Relaxed crystal structures

CsBeF3 (Pnma), relaxed in HSE06:
{"group": "Pnma", "cell": {"a": 4.849, "b": 6.102, "c": 12.952}, "sites": [["Cs", "4c", 0.2395, 0.25, 0.1001], ["Be", "4c", 0.3056, 0.25, 0.82], ["F", "4c", 0.1201, 0.25, 0.7189], ["F", "8d", 0.2425, 0.5419, 0.3814]]}

CsSbF6 (P63/mmc), relaxed in HSE06:
{"group": "P6_3/mmc", "cell": {"a": 6.84, "c": 11.686}, "sites": [["Cs", "2c", "1/3", "2/3", 0.25], ["Sb", "2a", 0, 0, 0], ["F", "12k", 0.1304, 0.2608, 0.0932]]}

CsTaF6 (R-3), relaxed in HSE06:
{"group": "R-3", "cell": {"a": 8.144, "c": 8.427}, "sites": [["Cs", "3b", 0, 0, 0.5], ["Ta", "3a", 0, 0, 0], ["F", "18f", 0.0885, 0.2174, 0.1325]]}

CsTaF6 (P63/mmc), relaxed in HSE06:
{"group": "P6_3/mmc", "cell": {"a": 6.863, "c": 11.82}, "sites": [["Cs", "2c", "1/3", "2/3", 0.25], ["Ta", "2a", 0, 0, 0], ["F", "12k", 0.1309, 0.2618, 0.093]]}

CsNbF6 (P63/mmc), relaxed in HSE06:
{"group": "P6_3/mmc", "cell": {"a": 6.886, "c": 11.695}, "sites": [["Cs", "2c", "1/3", "2/3", 0.25], ["Nb", "2a", 0, 0, 0], ["F", "12k", 0.1299, 0.2598, 0.0934]]}

Cs2ZrF6 (P-3m1), relaxed in HSE06:
{"group": "P-3m1", "cell": {"a": 6.485, "c": 5.082}, "sites": [["Cs", "2d", "1/3", "2/3", 0.6921], ["Zr", "1a", 0, 0, 0], ["F", "6i", 0.1496, 0.2992, 0.2181]]}

Cs2ThF6 (P-3m1), relaxed in HSE06:
{"group": "P-3m1", "cell": {"a": 6.847, "c": 5.013}, "sites": [["Cs", "2d", "1/3", "2/3", 0.6889], ["Th", "1a", 0, 0, 0], ["F", "6i", 0.1599, 0.3198, 0.2333]]}

Cs2PoF6 (P-3m1), relaxed in HSE06:
{"group": "P-3m1", "cell": {"a": 6.654, "c": 5.092}, "sites": [["Cs", "2d", "1/3", "2/3", 0.6924], ["Po", "1a", 0, 0, 0], ["F", "6i", 0.1567, 0.3134, 0.2257]]}

Cs2PoF6 (P31c), relaxed in HSE06:
{"group": "P31c", "cell": {"a": 7.094, "c": 9.445}, "sites": [["Cs", "2a", 0, 0, 0], ["Cs", "2b", "1/3", "2/3", 0.2463], ["Po", "2b", "1/3", "2/3", 0.6836], ["F", "6c", 0.0837, 0.4876, 0.5406], ["F", "6c", 0.1032, 0.761, 0.764]]}

CsPbF3 (R3c), relaxed in HSE06:
{"group": "R3c", "cell": {"a": 6.95, "c": 16.361}, "sites": [["Cs", "6a", 0, 0, 0.265], ["Pb", "6a", 0, 0, 0.0108], ["F", "18b", 0.4605, 0.0382, 0.2559]]}

Cs2TeF6 (P31c), relaxed in HSE06:
{"group": "P31c", "cell": {"a": 7.102, "c": 9.216}, "sites": [["Cs", "2a", 0, 0, 0], ["Cs", "2b", "1/3", "2/3", 0.2433], ["Te", "2b", "1/3", "2/3", 0.6919], ["F", "6c", 0.1009, 0.5013, 0.5526], ["F", "6c", 0.0999, 0.7613, 0.7552]]}

Cs2PoF6 (C2/m), relaxed in HSE06:
{"group": "C2/m", "cell": {"a": 18.115, "b": 6.609, "c": 6.951, "beta": 95.62}, "sites": [["Cs", "4i", 0.0635, 0, 0.7343], ["Cs", "4i", 0.2408, 0, 0.2643], ["Po", "4i", 0.3998, 0, 0.836], ["F", "4g", 0, 0.3031, 0], ["F", "4i", 0.2933, 0, 0.6948], ["F", "8j", 0.0896, 0.2674, 0.3735], ["F", "8j", 0.1537, 0.2896, 0.9906]]}

Cs2PoF6 (Cmcm), relaxed in HSE06:
{"group": "Cmcm", "cell": {"a": 7.172, "b": 12.942, "c": 7.882}, "sites": [["Cs", "8f", 0, 0.3489, 1.0038], ["Po", "4c", 0, 0.0588, 0.25], ["F", "8f", 0, 0.8989, 0.0135], ["F", "8g", 0.1797, 0.1889, 0.25], ["F", "8g", 0.2846, -0.006, 0.25]]}
